Relaxed structures from a DFT study of the I2 stacking fault on (0001) in a random wurtzite Zn0.833Cd0.167O alloy

They can include metastable forms and reference structures, such as a clean host or a free molecule. Learned potentials proposed many of the starting structures, and made any amorphous part.

The alloy (Cd12O72Zn60), relaxed in r2SCAN:
144
Lattice="9.8887 -5.7093 0 0 11.4185 0 -1.6481 -0.9515 15.9072" pbc="T T T"
Zn 4.992 -2.886 0.325
Zn 8.201 -2.812 0.329
Zn 3.32 -0.056 0.311
Zn 6.638 0.012 0.34
Zn 8.219 2.808 0.304
Zn 5.006 2.925 0.302
Zn 6.579 5.743 0.332
Zn 3.339 5.774 0.324
Zn 1.653 8.488 0.257
Cd 0.01 11.323 0.332
Cd 1.65 2.914 0.382
Zn -0.036 5.766 0.376
O 1.474 8.462 2.228
O 5.101 -2.934 2.293
O 8.3 -2.861 2.324
O 6.747 -0.082 2.318
O 3.086 0.049 2.254
O 8.24 2.818 2.297
O 4.937 3.086 2.29
O 3.293 5.77 2.313
O 6.636 5.755 2.332
O -0.006 5.676 2.373
O -0.014 -0.04 2.517
O 1.631 2.882 2.578
Cd 4.933 0.988 2.888
Zn 6.657 3.852 2.878
Zn 1.628 6.636 2.948
Zn 8.262 -4.726 2.981
Cd 3.268 -1.981 2.998
Zn 6.661 -1.945 2.97
Zn 8.274 0.956 2.994
Zn 3.276 3.908 2.99
Zn 4.96 6.635 2.952
Zn -0.037 9.463 3.009
Zn 1.587 0.972 3.087
Zn -0.03 3.82 3.069
O 6.744 3.727 4.824
O 8.406 -4.673 4.948
O 1.621 6.722 4.928
O 4.795 6.744 4.917
O 6.582 -1.965 4.961
O 8.219 0.932 4.991
O 3.173 3.936 4.962
O 0.036 9.508 4.995
O 4.918 0.747 5.056
O 1.692 0.946 5.065
O -0.019 3.824 5.078
O 3.258 -1.928 5.176
Zn 0.02 5.756 5.544
Zn 8.221 -2.849 5.629
Zn 6.604 -0.08 5.597
Zn 0.043 -0.017 5.616
Cd 4.936 2.841 5.633
Zn 8.296 2.836 5.596
Zn 1.655 2.852 5.604
Cd 6.597 5.738 5.627
Zn 3.22 5.79 5.63
Zn 4.93 -2.845 5.655
Zn 3.269 -0.048 5.735
Zn 1.617 8.545 5.7
O 0.148 5.855 7.491
O 8.056 -2.963 7.608
O 4.88 -2.914 7.637
O 6.468 -0.097 7.567
O 0.002 0.021 7.615
O 1.86 2.749 7.601
O 8.232 3.05 7.556
O 3.314 5.715 7.615
O 3.301 -0.051 7.717
O 1.631 8.58 7.682
O 5.009 2.825 7.809
O 6.54 5.692 7.8
Cd 0.015 3.793 8.135
Zn 6.482 -1.94 8.25
Zn 8.226 -4.823 8.272
Zn 3.288 -1.941 8.291
Zn 1.662 0.894 8.262
Zn 4.929 0.913 8.296
Cd 8.209 0.991 8.3
Zn 3.378 3.838 8.272
Zn 1.716 6.688 8.292
Zn 4.913 6.655 8.327
Zn 0.002 9.553 8.259
Zn 6.611 3.816 8.372
O 8.231 -4.919 10.242
O 6.41 -1.781 10.212
O 3.48 3.936 10.241
O -0.031 9.434 10.244
O 3.277 -1.954 10.294
O 1.62 0.771 10.254
O 4.942 0.977 10.28
O 6.623 3.776 10.345
O -0.017 4.006 10.295
O 1.68 6.651 10.273
O 4.964 6.681 10.307
O 8.206 0.967 10.48
Zn 3.34 -0.047 10.832
Zn 4.926 -2.862 10.918
Cd 8.16 -2.854 10.938
Zn -0.037 -0.114 10.885
Zn 4.977 2.849 10.924
Cd 1.713 2.861 10.904
Zn 6.561 5.667 10.914
Zn 1.621 8.541 10.861
Zn 6.537 0.029 10.985
Zn 8.237 2.866 10.998
Zn 0.023 5.816 10.995
Zn 3.326 5.764 10.952
O 3.452 0.067 12.788
O 1.523 8.479 12.831
O 5.155 -2.946 12.883
O -0.17 -0.11 12.865
O 4.904 2.866 12.919
O 6.572 5.66 12.904
O 3.317 5.769 12.94
O 6.594 -0.017 12.971
O 8.169 2.84 12.977
O -0.013 5.779 12.971
O 8.297 -2.85 13.118
O 1.648 3.077 13.077
Zn 8.169 -4.78 13.547
Cd 1.612 0.952 13.53
Zn -0.049 9.443 13.517
Cd 3.326 -1.957 13.563
Zn 6.645 -1.889 13.636
Zn 4.986 0.992 13.578
Zn 8.214 0.954 13.575
Zn 6.538 3.792 13.556
Zn -0.02 3.927 13.647
Zn 3.346 3.892 13.608
Zn 4.993 6.632 13.573
Zn 1.652 6.65 13.579
O 8.107 -4.716 15.511
O 6.417 3.704 15.536
O 0.155 9.394 15.481
O 6.609 -1.878 15.617
O 4.933 0.93 15.58
O 8.208 0.961 15.569
O 3.3 3.859 15.598
O -0.002 4.036 15.622
O 1.701 6.692 15.572
O 4.965 6.659 15.565
O 1.804 0.882 15.704
O 3.356 -1.925 15.757

The alloy (Cd12O72Zn60), relaxed in r2SCAN:
144
Lattice="9.8887 -5.7093 0 0 11.4185 0 0 1.9031 15.907" pbc="T T T"
Zn 5.009 2.843 0.246
Zn 8.201 -2.824 0.324
Zn 6.637 0.037 0.331
Zn 8.283 2.842 0.287
Zn 9.873 5.641 0.317
Zn 6.665 5.774 0.278
Zn 1.637 8.58 0.336
Zn 4.98 -2.818 0.351
Zn 3.269 -0.082 0.356
Zn 9.834 0.06 0.362
Cd 1.613 2.807 0.353
Cd 3.371 5.748 0.36
O 4.781 2.963 2.201
O 8.267 -2.799 2.33
O 3.1 -0.108 2.316
O 6.737 -0.032 2.302
O 8.402 2.76 2.269
O 9.881 5.666 2.306
O 6.582 5.943 2.259
O 1.656 8.515 2.34
O 4.938 8.61 2.333
O 0.055 5.707 2.351
O 1.632 2.823 2.545
O 3.294 5.736 2.554
Zn 6.594 -1.893 2.94
Cd 6.626 3.856 2.896
Zn 8.297 6.713 2.867
Zn 1.585 0.91 3.035
Cd 4.896 0.932 2.977
Zn 8.311 0.92 2.986
Zn 0.01 3.84 2.992
Zn 4.933 6.752 3.003
Zn 0.046 9.5 2.967
Zn 3.274 9.474 2.972
Zn 3.254 3.826 3.069
Zn 1.633 6.665 3.059
O 8.382 6.576 4.813
O 6.436 -1.813 4.91
O 3.265 9.564 4.948
O 1.674 0.947 5.017
O 8.23 0.893 4.972
O 9.869 3.777 4.969
O 0.157 3.889 4.959
O 4.824 6.784 4.97
O 6.572 3.6 5.058
O 3.346 3.801 5.052
O 1.634 6.673 5.071
O 4.9 0.935 5.162
Cd 8.233 -2.83 5.616
Zn 6.568 0.016 5.648
Zn 9.871 0.007 5.63
Zn 1.693 2.845 5.614
Zn 8.259 2.776 5.604
Zn 3.303 5.702 5.611
Cd 6.586 5.692 5.647
Zn 1.661 8.602 5.553
Zn 4.872 8.642 5.635
Zn 0.046 11.39 5.587
Zn 3.265 -0.02 5.69
Zn 4.918 2.809 5.737
O 9.875 5.9 7.546
O 1.791 8.703 7.5
O 6.523 -0.057 7.634
O 9.703 -0.108 7.609
O 8.119 2.758 7.57
O 1.651 2.878 7.614
O 3.507 5.602 7.609
O 4.959 8.568 7.622
O 3.278 0.015 7.676
O 4.949 2.804 7.718
O 8.183 -2.872 7.791
O 6.657 5.679 7.819
Cd 1.659 6.642 8.147
Zn 8.128 0.912 8.247
Zn 1.646 0.988 8.247
Zn 9.87 -1.972 8.266
Zn 6.561 -1.907 8.326
Zn 4.93 0.912 8.291
Zn 3.308 3.744 8.269
Zn 6.579 3.765 8.299
Cd 9.857 3.85 8.308
Zn 5.025 6.693 8.279
Zn 3.36 9.546 8.293
Zn 8.264 6.674 8.369
O 9.872 -2.075 10.235
O 1.612 0.869 10.232
O 8.057 1.07 10.21
O 5.135 6.788 10.25
O 6.61 -1.883 10.306
O 4.917 0.9 10.295
O 3.265 3.619 10.263
O 6.6 3.827 10.28
O 8.285 6.633 10.338
O 1.623 6.848 10.309
O 3.324 9.515 10.278
O 9.86 3.821 10.485
Zn 4.995 2.807 10.828
Zn 8.204 -2.901 10.921
Zn 3.256 -0.011 10.873
Zn 6.567 -0.005 10.913
Cd 9.796 -0.018 10.942
Zn 1.6 2.733 10.887
Cd 3.364 5.712 10.898
Zn 6.645 5.702 10.915
Zn 4.97 8.623 10.949
Zn 8.196 2.876 10.988
Zn 1.672 8.664 10.993
Zn 0.003 11.43 11.008
O 3.139 -0.042 12.847
O 5.123 2.936 12.782
O 8.192 -2.908 12.911
O 6.784 -0.081 12.876
O 1.461 2.741 12.866
O 6.608 5.72 12.907
O 4.946 8.628 12.94
O 8.273 2.822 12.973
O 9.828 5.683 12.982
O 1.647 8.611 12.969
O 0.032 5.662 13.122
O 3.309 5.926 13.077
Cd 3.259 3.792 13.495
Zn 9.796 -1.967 13.585
Zn 6.618 -1.917 13.566
Zn 1.571 0.898 13.586
Cd 4.964 0.915 13.567
Zn 8.288 0.951 13.635
Zn 6.669 3.846 13.561
Zn 1.61 6.745 13.609
Zn 5.03 6.732 13.556
Zn 8.221 6.651 13.587
Zn 0.001 9.51 13.586
Zn 3.286 9.535 13.565
O 5.139 6.616 15.527
O 3.32 9.72 15.538
O 9.702 -2.025 15.564
O 6.577 -1.86 15.56
O 1.627 0.946 15.57
O 8.241 0.962 15.616
O 6.654 3.802 15.562
O 8.238 6.63 15.587
O 1.523 6.763 15.571
O 0.027 9.531 15.58
O 3.435 3.682 15.665
O 4.983 0.986 15.754

The alloy (Cd12O72Zn60), relaxed in r2SCAN:
144
Lattice="9.8887 -5.7093 0 0 11.4185 0 1.6481 -0.9515 15.9076" pbc="T T T"
Zn 6.644 0.005 0.248
Zn 8.28 -2.844 0.291
Zn 9.919 -0.011 0.329
Zn 8.287 2.91 0.255
Zn 9.853 5.719 0.327
Zn 6.646 5.787 0.322
Zn 1.629 8.487 0.304
Zn 4.956 8.47 0.296
Cd 3.277 -0.118 0.4
Zn 1.572 2.905 0.39
Cd 5.008 2.918 0.37
Zn 3.294 5.743 0.363
O 6.411 0.121 2.199
O 8.219 3.092 2.241
O 9.92 -5.662 2.331
O 8.371 -2.896 2.268
O 10.031 -0.087 2.308
O 6.593 5.78 2.307
O 1.644 8.518 2.297
O 4.77 8.459 2.263
O 1.683 2.853 2.381
O 3.304 5.671 2.364
O 3.283 -0.047 2.582
O 4.939 2.895 2.567
Zn 8.251 -4.747 2.937
Cd 8.252 1.017 2.908
Zn 9.941 3.847 2.859
Cd 6.547 -1.911 2.971
Zn 9.931 -1.938 2.99
Zn 1.659 0.979 2.998
Zn 6.58 3.921 2.989
Zn 1.685 6.647 2.979
Zn 4.929 6.633 2.963
Zn 3.249 9.448 3.032
Zn 4.893 0.986 3.079
Zn 3.27 3.814 3.063
O 10.027 3.713 4.806
O 8.087 -4.666 4.906
O 4.918 6.717 4.939
O 9.866 -1.963 4.976
O 3.326 -1.92 5.014
O 1.803 1.03 4.964
O 6.474 3.938 4.959
O 1.626 6.633 4.981
O 8.213 0.749 5.067
O 4.995 0.948 5.061
O 3.28 3.82 5.076
O 6.546 -1.918 5.155
Zn 3.314 5.75 5.545
Cd 9.88 -5.693 5.613
Zn 9.901 -0.077 5.604
Zn 3.341 -0.017 5.607
Zn 1.626 2.86 5.622
Zn 4.954 2.854 5.605
Zn 6.52 5.791 5.632
Zn 1.691 8.538 5.59
Zn 8.209 -2.84 5.656
Zn 6.564 -0.048 5.746
Cd 8.228 2.842 5.651
Zn 4.917 8.544 5.699
O 3.448 5.847 7.492
O 1.632 8.758 7.55
O 8.165 -2.911 7.641
O 9.763 -0.093 7.573
O 3.3 0.02 7.61
O 1.464 2.744 7.6
O 5.158 2.75 7.603
O 6.609 5.715 7.617
O 4.929 -2.84 7.684
O 6.599 -0.054 7.728
O 8.306 2.826 7.822
O 9.837 5.69 7.788
Cd 3.306 3.787 8.141
Zn 3.294 -1.867 8.249
Zn 9.783 -1.945 8.234
Zn 6.576 -1.942 8.311
Zn 1.634 0.885 8.264
Zn 4.953 0.893 8.261
Zn 8.226 0.914 8.307
Zn 6.673 3.841 8.277
Cd 1.623 6.7 8.294
Zn 5.009 6.687 8.298
Zn 8.214 6.652 8.32
Zn 9.91 3.821 8.378
O 9.721 -1.79 10.194
O 1.642 0.791 10.234
O 6.782 3.942 10.245
O 3.256 9.429 10.234
O 8.27 -4.745 10.298
O 6.56 -1.957 10.323
O 4.909 0.767 10.252
O 8.242 0.982 10.295
O 9.926 3.786 10.349
O 3.272 3.99 10.3
O 4.966 6.65 10.282
O 1.628 6.668 10.47
Zn 6.63 -0.035 10.832
Zn 8.236 -2.867 10.888
Zn 3.252 -0.124 10.886
Cd 5.015 2.858 10.892
Zn 8.282 2.864 10.932
Zn 9.87 5.675 10.931
Zn 6.624 5.775 10.944
Zn 4.889 8.536 10.881
Zn 9.85 0.018 10.961
Cd 1.566 2.842 10.969
Zn 3.316 5.794 11.011
Zn 1.642 8.564 10.995
O 8.479 -2.942 12.847
O 6.735 0.099 12.794
O 3.124 -0.14 12.862
O 9.914 -0.045 12.94
O 8.227 2.902 12.932
O 9.892 5.687 12.923
O 6.617 5.817 12.928
O 4.757 8.479 12.863
O 3.275 5.727 12.991
O 1.55 8.508 12.965
O 1.72 2.824 13.149
O 4.984 3.088 13.059
Cd 6.62 -1.97 13.448
Cd 4.881 0.966 13.529
Zn 8.32 1 13.508
Zn 8.299 -4.762 13.571
Zn 9.954 -1.901 13.632
Zn 1.617 0.903 13.615
Zn 9.867 3.82 13.572
Zn 6.659 3.938 13.595
Zn 1.625 6.636 13.591
Zn 4.926 6.637 13.581
Zn 3.18 9.432 13.57
Zn 3.307 3.872 13.675
O 8.395 0.91 15.486
O 3.116 9.392 15.546
O 8.294 -4.721 15.565
O 6.744 -2.026 15.623
O 9.939 -1.905 15.62
O 1.656 0.931 15.603
O 9.87 3.846 15.564
O 6.626 4.034 15.571
O 1.634 6.622 15.598
O 4.929 6.661 15.567
O 4.808 1.002 15.697
O 3.325 3.829 15.66

The alloy (Cd12O72Zn60), relaxed in r2SCAN:
144
Lattice="9.8887 -5.7093 0 0 11.4185 0 0 -1.9031 15.9043" pbc="T T T"
Zn 8.286 0.968 0.239
Zn 6.648 -1.959 0.286
Zn 3.289 -1.925 0.34
Zn 6.655 3.794 0.306
Zn 9.88 3.789 0.284
Cd 3.322 3.897 0.305
Zn 8.178 6.64 0.33
Zn 4.969 6.687 0.262
Zn 1.624 6.753 0.343
Zn 9.816 -1.861 0.355
Cd 1.593 0.91 0.368
Zn 5.033 0.938 0.375
O 6.769 -2.071 2.235
O 8.432 1.018 2.209
O 4.92 6.487 2.224
O 8.241 -4.836 2.328
O 3.147 -1.777 2.311
O 6.593 3.764 2.308
O 1.664 6.725 2.341
O 0.015 9.566 2.273
O 4.835 1.057 2.351
O 0.024 3.807 2.366
O 1.62 1.011 2.544
O 3.236 3.842 2.504
Zn 8.287 2.872 2.845
Cd 6.652 -0.013 2.909
Zn 6.57 5.664 2.915
Zn 8.336 -2.957 2.978
Cd 4.905 -2.885 2.994
Zn 0.003 -0.014 2.993
Zn 3.273 0.06 3.04
Zn 4.91 2.927 2.985
Zn 0.059 5.713 2.955
Zn 3.264 5.745 2.987
Zn 1.599 8.609 2.982
Zn 1.632 2.889 3.102
O 8.377 2.758 4.796
O 6.421 5.791 4.891
O 8.241 -2.941 4.97
O 0.147 0.044 4.963
O 3.351 0.002 5.034
O 9.872 -0.026 4.966
O 4.817 2.968 4.966
O 3.259 5.794 4.966
O 1.675 8.592 4.974
O 6.583 -0.223 5.077
O 1.637 2.865 5.12
O 4.903 -2.868 5.176
Zn 6.569 -3.803 5.646
Zn 9.878 -3.831 5.633
Zn 8.275 -1.054 5.6
Zn 1.708 -0.948 5.632
Zn 3.308 1.891 5.637
Cd 6.58 1.874 5.631
Zn 1.665 4.805 5.557
Zn 4.854 4.83 5.625
Cd 8.207 4.765 5.608
Zn 0.058 7.596 5.564
Zn 4.916 -0.992 5.742
Zn 3.25 7.624 5.698
O 9.885 2.105 7.53
O 1.792 4.903 7.504
O 6.523 -3.868 7.631
O 9.706 -3.922 7.614
O 8.123 -1.055 7.568
O 1.662 -0.924 7.625
O 3.51 1.791 7.626
O 4.959 4.758 7.615
O 4.946 -0.999 7.724
O 3.274 7.637 7.679
O 6.658 1.872 7.807
O 8.184 4.74 7.783
Cd 1.659 2.841 8.141
Zn 8.129 -2.9 8.245
Zn 9.871 -5.785 8.265
Zn 4.933 -2.893 8.289
Zn 3.313 -0.058 8.3
Zn 6.583 -0.042 8.291
Cd 9.854 0.053 8.294
Zn 5.03 2.885 8.283
Zn 3.363 5.745 8.286
Zn 6.56 5.701 8.321
Zn 1.647 8.605 8.261
Zn 8.263 2.866 8.354
O 9.878 -5.881 10.234
O 8.053 -2.736 10.208
O 1.62 8.486 10.245
O 4.915 -2.906 10.291
O 3.266 -0.176 10.293
O 6.597 0.025 10.275
O 8.279 2.831 10.324
O 1.63 3.044 10.303
O 5.133 2.98 10.255
O 3.323 5.707 10.269
O 6.615 5.728 10.301
O 9.859 0.012 10.472
Zn 5.001 -1.003 10.829
Zn 6.564 -3.813 10.91
Cd 9.801 -3.818 10.925
Zn 1.598 -1.07 10.904
Cd 3.362 1.922 10.932
Zn 6.647 1.897 10.917
Zn 8.211 4.714 10.918
Zn 4.97 4.821 10.938
Zn 3.265 7.591 10.879
Zn 8.191 -0.926 10.98
Zn 9.884 1.914 10.983
Zn 1.672 4.859 10.989
O 5.128 -0.886 12.784
O 6.774 -3.892 12.872
O 1.452 -1.065 12.89
O 6.61 1.921 12.913
O 9.816 1.881 12.95
O 8.221 4.72 12.908
O 4.949 4.832 12.922
O 3.16 7.532 12.855
O 8.255 -0.97 12.965
O 1.637 4.805 12.966
O 0.032 1.889 13.104
O 3.301 2.142 13.122
Cd 3.267 -0.01 13.467
Zn 6.629 5.684 13.548
Zn 1.576 8.482 13.537
Zn 9.803 -5.728 13.599
Cd 4.962 -2.897 13.587
Zn 8.275 -2.846 13.608
Zn 6.652 0.049 13.574
Zn 9.879 0.007 13.557
Zn 5.041 2.947 13.554
Zn 8.229 2.861 13.582
Zn 1.591 2.957 13.647
Zn 3.283 5.693 13.591
O 5.157 2.942 15.513
O 0.004 5.737 15.541
O 6.595 5.703 15.529
O 1.656 8.389 15.495
O 9.716 -5.623 15.576
O 8.204 -2.821 15.581
O 3.44 -0.089 15.62
O 6.627 0.004 15.572
O 8.272 2.865 15.573
O 1.473 2.987 15.62
O 3.31 5.703 15.587
O 4.972 -2.888 15.781

The alloy (Cd12O72Zn60), relaxed in r2SCAN:
144
Lattice="9.8887 -5.7093 0 0 11.4185 0 1.6481 0.9515 15.9058" pbc="T T T"
Zn 8.275 0.925 0.228
Zn 9.908 3.782 0.231
Zn 6.611 -1.954 0.314
Zn 9.805 -1.885 0.328
Cd 1.611 0.905 0.329
Zn 6.632 3.825 0.282
Cd 3.334 3.922 0.312
Zn 8.175 6.64 0.309
Zn 4.956 6.73 0.323
Zn 5.042 0.951 0.388
Zn 1.618 6.74 0.363
Zn 3.313 9.483 0.373
O 8.41 0.814 2.185
O 10.065 3.885 2.202
O 6.602 -2.119 2.271
O 9.902 -1.969 2.334
O 6.443 3.904 2.264
O 8.232 6.603 2.309
O 4.878 6.692 2.31
O 4.849 1.056 2.359
O 1.671 6.694 2.365
O 3.307 9.556 2.366
O 1.666 0.994 2.509
O 3.284 3.889 2.509
Zn 8.263 -2.924 2.941
Cd 8.26 2.865 2.88
Zn 9.904 5.712 2.911
Zn 6.522 5.773 2.916
Cd 6.605 -0.071 3.011
Zn 9.975 -0.075 2.951
Zn 3.298 0.022 3.028
Zn 1.678 2.888 3.019
Zn 4.908 2.908 3.031
Zn 1.682 8.59 2.979
Zn 4.92 8.562 2.959
Zn 3.291 5.77 3.055
O 8.096 -2.79 4.913
O 9.985 5.584 4.859
O 6.429 5.822 4.898
O 4.913 8.625 4.941
O 9.883 -0.072 4.951
O 3.334 0.012 5.021
O 8.211 2.633 5.047
O 1.817 2.929 4.993
O 4.999 2.857 5.026
O 1.62 8.545 4.982
O 3.287 5.74 5.071
O 6.562 -0.032 5.191
Cd 9.895 -3.806 5.618
Zn 9.901 1.814 5.592
Zn 3.362 1.902 5.641
Zn 4.935 4.748 5.615
Cd 8.162 4.722 5.64
Zn 1.639 4.768 5.627
Zn 3.306 7.667 5.55
Zn 6.512 7.671 5.607
Zn 1.698 10.454 5.589
Zn 4.912 -0.968 5.702
Zn 8.235 -0.959 5.653
Zn 6.556 1.85 5.733
O 3.439 7.755 7.496
O 8.178 -1.014 7.635
O 9.763 1.804 7.562
O 3.314 1.932 7.635
O 5.16 4.649 7.603
O 1.47 4.656 7.61
O 6.608 7.604 7.6
O 1.646 10.664 7.555
O 4.929 -0.936 7.684
O 6.594 1.857 7.717
O 9.84 -3.824 7.794
O 8.299 4.727 7.812
Cd 3.317 5.697 8.147
Zn 9.78 -0.038 8.246
Zn 8.209 -2.868 8.312
Zn 3.302 0.038 8.263
Zn 6.584 -0.037 8.282
Zn 1.635 2.79 8.265
Zn 4.966 2.802 8.295
Zn 8.228 2.814 8.297
Zn 6.673 5.74 8.29
Cd 1.612 8.606 8.297
Zn 5.014 8.59 8.281
Zn 9.907 5.718 8.359
O 3.27 -0.078 10.249
O 9.7 0.124 10.208
O 1.639 2.687 10.236
O 8.26 -2.837 10.292
O 6.564 -0.047 10.285
O 4.918 2.686 10.288
O 8.245 2.883 10.279
O 9.925 5.684 10.333
O 6.777 5.835 10.258
O 3.283 5.901 10.307
O 4.97 8.557 10.262
O 1.618 8.574 10.477
Zn 6.649 1.853 10.831
Zn 9.857 -3.847 10.912
Zn 4.918 -0.977 10.87
Zn 8.21 -0.96 10.901
Zn 3.251 1.788 10.898
Cd 1.56 4.751 10.924
Cd 5.01 4.778 10.946
Zn 8.291 4.754 10.927
Zn 6.617 7.68 10.938
Zn 9.837 1.931 10.987
Zn 3.322 7.716 10.995
Zn 1.645 10.477 10.985
O 4.817 -1.041 12.843
O 6.779 1.972 12.786
O 9.861 -3.843 12.905
O 8.415 -1.042 12.86
O 3.111 1.788 12.885
O 8.249 4.781 12.925
O 6.593 7.699 12.919
O 9.898 1.881 12.973
O 3.285 7.658 12.971
O 1.58 10.441 12.958
O 1.68 4.743 13.103
O 4.951 5.002 13.133
Zn 3.241 -0.087 13.524
Cd 4.921 2.85 13.474
Zn 8.271 -2.877 13.558
Cd 6.608 -0.042 13.583
Zn 9.912 -0.005 13.6
Zn 1.563 2.83 13.579
Zn 8.299 2.906 13.584
Zn 9.878 5.716 13.575
Zn 6.684 5.824 13.563
Zn 4.928 8.549 13.605
Zn 1.637 8.562 13.562
Zn 3.237 5.811 13.654
O 8.234 -2.853 15.54
O 6.793 5.86 15.521
O 1.642 8.567 15.549
O 3.348 11.234 15.482
O 11.37 -2.791 15.554
O 9.826 -0.007 15.571
O 5.106 2.793 15.627
O 8.285 2.876 15.586
O 9.929 5.713 15.57
O 3.112 5.832 15.627
O 4.941 8.557 15.598
O 6.61 -0.01 15.771

The alloy (Cd12O72Zn60), relaxed in r2SCAN:
144
Lattice="9.8887 -5.7093 0 0 11.4185 0 -1.6481 0.9515 15.897" pbc="T T T"
Zn 6.713 3.813 0.241
Zn 9.803 -1.847 0.329
Cd 1.577 0.905 0.344
Zn 5.106 0.87 0.308
Cd 3.312 3.919 0.264
Zn 1.597 6.736 0.336
Zn 4.975 6.709 0.322
Zn 8.199 6.672 0.297
Zn 3.305 9.417 0.295
Zn -0.019 9.497 0.336
Zn 6.605 -1.934 0.383
Zn 8.246 0.966 0.359
O 6.779 3.866 2.211
O 8.255 -4.731 2.282
O 5.157 0.812 2.263
O -0.02 3.861 2.324
O 4.946 6.641 2.32
O 1.589 6.709 2.324
O 3.28 9.332 2.259
O 0.005 9.558 2.333
O 6.622 -1.979 2.373
O 8.28 0.956 2.36
O 1.5 1.061 2.517
O 3.147 3.946 2.468
Zn 6.626 5.722 2.848
Zn 8.3 -2.872 2.942
Cd 4.974 2.868 2.914
Zn 4.945 8.536 2.946
Zn 6.714 -0.095 2.998
Cd 3.312 -0.04 3.02
Zn 8.285 2.85 2.969
Zn 0.017 5.717 2.999
Zn 3.241 5.839 2.976
Zn 1.611 8.578 2.962
Zn -0.075 11.423 3.032
Zn 1.574 2.941 3.071
O 6.714 5.612 4.803
O 4.793 -2.765 4.918
O 8.43 -2.798 4.916
O 1.606 8.639 4.941
O 6.602 -0.081 4.987
O 0.003 0.005 5.019
O 8.216 2.822 4.974
O 0.003 5.715 5.02
O 3.145 5.863 4.955
O 4.922 2.645 5.089
O 1.682 2.876 5.064
O 3.258 -0.017 5.207
Zn 0.015 7.638 5.531
Cd 6.605 -3.783 5.59
Zn 8.258 -0.969 5.608
Zn 6.608 1.809 5.603
Zn 0.061 1.89 5.643
Cd 4.897 4.749 5.621
Zn 8.27 4.727 5.586
Zn 1.655 4.767 5.635
Zn 3.211 7.711 5.634
Zn 4.931 -0.94 5.665
Zn 3.253 1.869 5.743
Zn 1.601 10.467 5.696
O 8.228 4.953 7.547
O 0.148 7.734 7.48
O 8.071 -1.067 7.591
O 4.876 -1.01 7.646
O 6.469 1.803 7.57
O 0.009 1.928 7.633
O 1.856 4.654 7.622
O 3.309 7.615 7.62
O 1.622 -0.936 7.683
O 3.291 1.858 7.73
O 5.001 4.733 7.802
O 6.544 7.597 7.77
Zn 6.492 -0.045 8.23
Cd 0.012 5.69 8.173
Zn 8.224 -2.926 8.271
Zn -0.005 0.037 8.261
Zn 3.279 -0.038 8.289
Zn 1.66 2.803 8.297
Zn 4.93 2.819 8.288
Cd 8.214 2.893 8.279
Zn 3.375 5.742 8.288
Zn 1.706 8.591 8.283
Zn 4.918 8.552 8.309
Zn 6.606 5.724 8.353
O 8.233 -3.024 10.241
O 6.406 0.122 10.191
O -0.031 11.344 10.246
O 4.966 -2.839 10.289
O 3.264 -0.052 10.299
O 1.614 2.684 10.291
O 4.948 2.883 10.276
O 6.63 5.688 10.326
O 3.476 5.831 10.259
O -0.01 5.89 10.331
O 1.668 8.554 10.267
O 8.209 2.864 10.456
Zn 3.348 1.858 10.824
Zn 4.924 -0.961 10.892
Cd 8.14 -0.959 10.93
Zn -0.045 1.785 10.913
Zn 4.996 4.755 10.917
Zn 6.559 7.572 10.913
Zn 3.324 7.677 10.932
Zn 1.608 10.44 10.871
Zn 6.545 1.926 10.972
Cd 1.721 4.767 10.969
Zn 8.236 4.761 10.977
Zn 0.014 7.717 10.994
O 3.476 1.978 12.782
O 1.496 10.367 12.847
O 5.146 -1.042 12.854
O -0.179 1.782 12.905
O 8.174 4.72 12.946
O 4.964 4.787 12.915
O 6.567 7.587 12.902
O 3.313 7.689 12.917
O 6.611 1.876 12.956
O -0.032 7.664 12.968
O 8.254 -0.953 13.103
O 1.664 4.985 13.163
Cd 3.317 -0.062 13.518
Cd 1.63 2.83 13.525
Zn 4.98 -2.865 13.572
Zn 8.159 -2.866 13.568
Zn 6.609 0.016 13.644
Zn 5.019 2.904 13.55
Zn 8.211 2.855 13.596
Zn 6.599 5.725 13.553
Zn -0.065 5.812 13.62
Zn 3.404 5.818 13.573
Zn 1.633 8.524 13.573
Zn -0.075 11.32 13.554
O 8.083 -2.744 15.535
O 5.007 2.874 15.538
O 3.526 5.826 15.541
O 6.675 5.759 15.536
O 0.012 11.215 15.521
O 4.941 -2.825 15.56
O 6.509 0.046 15.623
O 8.194 2.874 15.589
O -0.193 5.839 15.585
O 1.65 8.483 15.557
O 3.303 -0.081 15.698
O 1.828 2.751 15.694
